Relaxed structures: P63/mmc WSe2(0001) on Fm-3m RbI(100)

15 cells of WSe2(0001) on 5 of RbI(100), with [25-70] along [01-3]; the film is strained by −0.8% and −4.6% in the plane and +1.8% along its normal. The learned potential PET-MAD placed the film on the substrate, for up to three pairs of terminations. DFT then relaxed up to 6 Å on each side of the interface, with the rest of the substrate held and the rest of the film rigid, and the same atoms of each slab alone.

The interface (25 I, 25 Rb, 120 Se and 60 W atoms), relaxed in r2SCAN+rVV10:
230
Lattice="5.1726 10.3452 0 -10.3452 5.1726 0 0 0 56" pbc="T T F"
I -2.587 2.59 7.142
I -7.759 7.763 7.142
I -2.587 7.763 7.142
I 2.586 7.763 7.142
I -2.587 12.936 7.142
Rb 0.001 0.005 7.166
Rb -5.171 5.177 7.166
Rb 0.001 5.177 7.166
Rb -5.171 10.35 7.166
Rb 0.001 10.35 7.166
I -0.005 0.002 10.812
Rb -2.576 2.596 10.804
I -5.178 5.175 10.812
I -0.005 5.175 10.812
Rb -7.748 7.769 10.804
Rb -2.576 7.769 10.804
Rb 2.597 7.769 10.804
I -5.178 10.347 10.812
I -0.005 10.347 10.812
Rb -2.576 12.942 10.804
Rb 0 0 14.469
I -2.586 2.586 14.469
Rb -5.173 5.173 14.469
Rb 0 5.173 14.469
I -7.759 7.759 14.469
I -2.586 7.759 14.469
I 2.586 7.759 14.469
Rb -5.173 10.345 14.469
Rb 0 10.345 14.469
I -2.586 12.931 14.469
Rb -2.581 2.576 18.105
I -5.186 5.149 18.115
Rb -7.77 7.745 18.118
Rb -2.594 7.746 18.078
Rb 2.585 7.741 18.118
I 0.001 10.336 18.123
Rb -2.606 12.906 18.096
I -0.003 5.163 18.161
I -5.187 10.323 18.169
I -5.179 15.502 18.162
I -2.579 2.583 21.741
Rb -5.205 5.143 21.71
I -2.602 7.742 21.667
Rb -0.008 10.336 21.727
I -2.638 12.892 21.718
Rb -0.012 5.165 21.816
I -7.779 7.737 21.766
I 2.564 7.745 21.769
Rb -5.208 10.315 21.835
Rb 5.157 10.327 21.811
Se -0.67 1.525 25.344
Se 1.401 3.942 25.338
Se -1.704 4.636 25.349
Se -7.904 6 25.345
Se 0.361 7.043 25.345
Se -5.831 8.421 25.346
Se 2.435 9.465 25.343
Se -6.87 11.521 25.344
Se -4.802 13.937 25.34
Se -3.78 2.212 25.358
Se -4.804 5.32 25.363
Se -2.736 7.733 25.367
Se -0.671 10.151 25.363
Se -3.765 10.833 25.352
Se -1.691 13.252 25.361
W -0.334 3.361 27.042
W -9.645 5.428 27.045
W 1.734 5.774 27.042
W -7.577 7.842 27.035
W 3.801 8.188 27.037
W 0.703 8.876 27.047
W 2.766 11.293 27.049
W -3.436 12.672 27.046
W -3.436 4.044 27.053
W -6.546 4.738 27.06
W -1.372 6.466 27.058
W -4.471 7.158 27.06
W -2.407 9.563 27.06
W -5.508 10.256 27.052
W -0.336 11.985 27.067
Se -0.663 1.527 28.743
Se 1.405 3.938 28.739
Se -1.696 4.625 28.75
Se -7.912 6.015 28.747
Se 0.374 7.043 28.748
Se -5.847 8.423 28.749
Se 2.442 9.455 28.745
Se -6.875 11.529 28.743
Se -4.808 13.939 28.741
Se -3.765 2.215 28.76
Se -4.802 5.317 28.753
Se -2.735 7.732 28.764
Se -0.662 10.141 28.754
Se -3.771 10.84 28.751
Se -1.707 13.252 28.761
Se -0.399 3.338 31.994
Se -3.503 4.027 31.994
Se -6.606 4.717 31.994
Se -9.71 5.407 31.994
Se 1.67 5.752 31.994
Se -1.434 6.441 31.994
Se -4.537 7.131 31.994
Se -7.641 7.821 31.994
Se 3.739 8.165 31.994
Se 0.635 8.855 31.994
Se -2.468 9.545 31.994
Se -5.572 10.234 31.994
Se 2.704 11.269 31.994
Se -0.399 11.959 31.994
Se -3.503 12.648 31.994
W -0.729 1.503 33.694
W -3.833 2.193 33.694
W 1.34 3.917 33.694
W -1.764 4.606 33.694
W -4.868 5.296 33.694
W -7.971 5.986 33.694
W 0.305 7.02 33.694
W -2.799 7.71 33.694
W -5.902 8.4 33.694
W 2.374 9.434 33.694
W -0.729 10.124 33.694
W -3.833 10.814 33.694
W -6.937 11.503 33.694
W -1.764 13.227 33.694
W -4.868 13.917 33.694
Se -0.398 3.338 35.392
Se -3.502 4.028 35.392
Se -6.606 4.718 35.392
Se -9.709 5.407 35.392
Se 1.671 5.752 35.392
Se -1.433 6.442 35.392
Se -4.536 7.131 35.392
Se -7.64 7.821 35.392
Se 3.74 8.166 35.392
Se 0.636 8.856 35.392
Se -2.467 9.545 35.392
Se -5.571 10.235 35.392
Se 2.705 11.269 35.392
Se -0.398 11.959 35.392
Se -3.502 12.649 35.392
Se -0.727 1.499 38.652
Se -3.831 2.189 38.652
Se 1.342 3.913 38.652
Se -1.762 4.603 38.652
Se -4.865 5.292 38.652
Se -7.969 5.982 38.652
Se 0.307 7.016 38.652
Se -2.796 7.706 38.652
Se -5.9 8.396 38.652
Se 2.376 9.43 38.652
Se -0.727 10.12 38.652
Se -3.831 10.81 38.652
Se -6.935 11.499 38.652
Se -1.762 13.223 38.652
Se -4.865 13.913 38.652
W -0.398 3.333 40.351
W -3.501 4.023 40.351
W -6.605 4.713 40.351
W -9.708 5.402 40.351
W 1.672 5.747 40.351
W -1.432 6.437 40.351
W -4.535 7.127 40.351
W -7.639 7.816 40.351
W 3.741 8.161 40.351
W 0.637 8.851 40.351
W -2.466 9.54 40.351
W -5.57 10.23 40.351
W 2.706 11.265 40.351
W -0.397 11.954 40.351
W -3.501 12.644 40.351
Se -0.728 1.499 42.05
Se -3.831 2.189 42.05
Se 1.341 3.913 42.05
Se -1.762 4.603 42.05
Se -4.866 5.293 42.05
Se -7.969 5.982 42.05
Se 0.307 7.017 42.05
Se -2.797 7.706 42.05
Se -5.9 8.396 42.05
Se 2.376 9.431 42.05
Se -0.727 10.12 42.05
Se -3.831 10.81 42.05
Se -6.935 11.5 42.05
Se -1.762 13.224 42.05
Se -4.866 13.914 42.05
Se -0.374 3.332 45.386
Se -3.478 4.021 45.386
Se -6.582 4.711 45.386
Se -9.685 5.401 45.386
Se 1.695 5.746 45.386
Se -1.409 6.435 45.386
Se -4.512 7.125 45.386
Se -7.616 7.815 45.386
Se 3.764 8.16 45.386
Se 0.66 8.849 45.386
Se -2.443 9.539 45.386
Se -5.547 10.229 45.386
Se 2.729 11.263 45.386
Se -0.374 11.953 45.386
Se -3.478 12.642 45.386
W -0.704 1.498 47.081
W -3.808 2.188 47.081
W 1.365 3.912 47.081
W -1.739 4.602 47.081
W -4.842 5.291 47.081
W -7.946 5.981 47.081
W 0.33 7.016 47.081
W -2.773 7.705 47.081
W -5.877 8.395 47.081
W 2.4 9.429 47.081
W -0.704 10.119 47.081
W -3.808 10.809 47.081
W -6.911 11.498 47.081
W -1.739 13.223 47.081
W -4.842 13.912 47.081
Se -0.369 3.333 48.782
Se -3.472 4.023 48.782
Se -6.576 4.713 48.782
Se -9.679 5.402 48.782
Se 1.7 5.747 48.782
Se -1.403 6.437 48.782
Se -4.507 7.126 48.782
Se -7.61 7.816 48.782
Se 3.769 8.161 48.782
Se 0.666 8.851 48.782
Se -2.438 9.54 48.782
Se -5.541 10.23 48.782
Se 2.735 11.264 48.782
Se -0.369 11.954 48.782
Se -3.472 12.644 48.782

The strained slab of P63/mmc WSe2(0001) alone (120 Se and 60 W atoms), relaxed in r2SCAN+rVV10:
180
Lattice="5.1726 10.3452 0 -10.3452 5.1726 0 0 0 38.4" pbc="T T F"
Se -0.672 1.529 7.463
Se -3.776 2.219 7.462
Se 1.396 3.943 7.462
Se -1.707 4.633 7.462
Se -4.811 5.323 7.463
Se -7.914 6.012 7.462
Se 0.362 7.047 7.462
Se -2.741 7.736 7.463
Se -5.845 8.426 7.462
Se 2.431 9.461 7.462
Se -0.672 10.15 7.462
Se -3.776 10.84 7.462
Se -6.879 11.53 7.463
Se -1.707 13.254 7.462
Se -4.81 13.943 7.462
W -0.341 3.364 9.16
W -3.445 4.053 9.16
W -6.548 4.743 9.16
W -9.652 5.433 9.16
W 1.728 5.778 9.16
W -1.376 6.467 9.16
W -4.479 7.157 9.16
W -7.583 7.847 9.16
W 3.797 8.192 9.16
W 0.693 8.881 9.16
W -2.41 9.571 9.16
W -5.514 10.261 9.16
W 2.762 11.295 9.16
W -0.341 11.985 9.16
W -3.444 12.675 9.16
Se -0.672 1.529 10.859
Se -3.775 2.219 10.859
Se 1.397 3.943 10.859
Se -1.706 4.633 10.859
Se -4.81 5.322 10.859
Se -7.913 6.012 10.859
Se 0.363 7.047 10.859
Se -2.74 7.737 10.859
Se -5.845 8.426 10.859
Se 2.432 9.461 10.859
Se -0.672 10.15 10.859
Se -3.776 10.84 10.859
Se -6.879 11.53 10.859
Se -1.706 13.254 10.859
Se -4.81 13.944 10.859
Se -0.318 3.37 14.171
Se -3.421 4.059 14.171
Se -6.525 4.749 14.171
Se -9.629 5.439 14.171
Se 1.751 5.784 14.171
Se -1.352 6.473 14.171
Se -4.456 7.163 14.171
Se -7.56 7.853 14.171
Se 3.82 8.197 14.171
Se 0.717 8.887 14.171
Se -2.387 9.577 14.171
Se -5.491 10.266 14.171
Se 2.786 11.301 14.171
Se -0.318 11.991 14.171
Se -3.421 12.68 14.171
W -0.648 1.535 15.871
W -3.752 2.225 15.871
W 1.421 3.949 15.871
W -1.683 4.638 15.871
W -4.786 5.328 15.871
W -7.89 6.018 15.871
W 0.386 7.052 15.871
W -2.717 7.742 15.871
W -5.821 8.432 15.871
W 2.455 9.466 15.871
W -0.648 10.156 15.871
W -3.752 10.846 15.871
W -6.855 11.535 15.871
W -1.683 13.259 15.871
W -4.786 13.949 15.871
Se -0.317 3.37 17.57
Se -3.421 4.06 17.57
Se -6.524 4.75 17.57
Se -9.628 5.439 17.57
Se 1.752 5.784 17.57
Se -1.351 6.474 17.57
Se -4.455 7.163 17.57
Se -7.559 7.853 17.57
Se 3.821 8.198 17.57
Se 0.718 8.888 17.57
Se -2.386 9.577 17.57
Se -5.49 10.267 17.57
Se 2.787 11.302 17.57
Se -0.317 11.991 17.57
Se -3.421 12.681 17.57
Se -0.646 1.531 20.829
Se -3.75 2.221 20.829
Se 1.423 3.945 20.829
Se -1.681 4.635 20.829
Se -4.784 5.324 20.829
Se -7.888 6.014 20.829
Se 0.389 7.048 20.829
Se -2.715 7.738 20.829
Se -5.819 8.428 20.829
Se 2.458 9.462 20.829
Se -0.646 10.152 20.829
Se -3.75 10.842 20.829
Se -6.853 11.531 20.829
Se -1.681 13.255 20.829
Se -4.784 13.945 20.829
W -0.316 3.365 22.528
W -3.42 4.055 22.528
W -6.523 4.745 22.528
W -9.627 5.434 22.528
W 1.753 5.779 22.528
W -1.351 6.469 22.528
W -4.454 7.159 22.528
W -7.558 7.848 22.528
W 3.822 8.193 22.528
W 0.718 8.883 22.528
W -2.385 9.572 22.528
W -5.489 10.262 22.528
W 2.788 11.297 22.528
W -0.316 11.986 22.528
W -3.42 12.676 22.528
Se -0.646 1.531 24.227
Se -3.75 2.221 24.227
Se 1.423 3.945 24.227
Se -1.681 4.635 24.227
Se -4.784 5.324 24.227
Se -7.888 6.014 24.227
Se 0.388 7.049 24.227
Se -2.715 7.738 24.227
Se -5.819 8.428 24.227
Se 2.457 9.463 24.227
Se -0.646 10.152 24.227
Se -3.75 10.842 24.227
Se -6.853 11.532 24.227
Se -1.681 13.256 24.227
Se -4.784 13.945 24.227
Se -0.293 3.364 27.563
Se -3.397 4.053 27.563
Se -6.5 4.743 27.563
Se -9.604 5.433 27.563
Se 1.776 5.778 27.563
Se -1.328 6.467 27.563
Se -4.431 7.157 27.563
Se -7.535 7.847 27.563
Se 3.845 8.192 27.563
Se 0.741 8.881 27.563
Se -2.362 9.571 27.563
Se -5.466 10.261 27.563
Se 2.811 11.295 27.563
Se -0.293 11.985 27.563
Se -3.397 12.675 27.563
W -0.623 1.53 29.258
W -3.726 2.22 29.258
W 1.446 3.944 29.258
W -1.657 4.634 29.258
W -4.761 5.323 29.258
W -7.864 6.013 29.258
W 0.412 7.048 29.258
W -2.692 7.737 29.258
W -5.795 8.427 29.258
W 2.481 9.461 29.258
W -0.623 10.151 29.258
W -3.726 10.841 29.258
W -6.83 11.53 29.258
W -1.657 13.255 29.258
W -4.761 13.944 29.258
Se -0.287 3.365 30.959
Se -3.391 4.055 30.959
Se -6.494 4.744 30.959
Se -9.598 5.434 30.959
Se 1.782 5.779 30.959
Se -1.322 6.469 30.959
Se -4.425 7.158 30.959
Se -7.529 7.848 30.959
Se 3.851 8.193 30.959
Se 0.747 8.883 30.959
Se -2.356 9.572 30.959
Se -5.46 10.262 30.959
Se 2.816 11.296 30.959
Se -0.287 11.986 30.959
Se -3.391 12.676 30.959
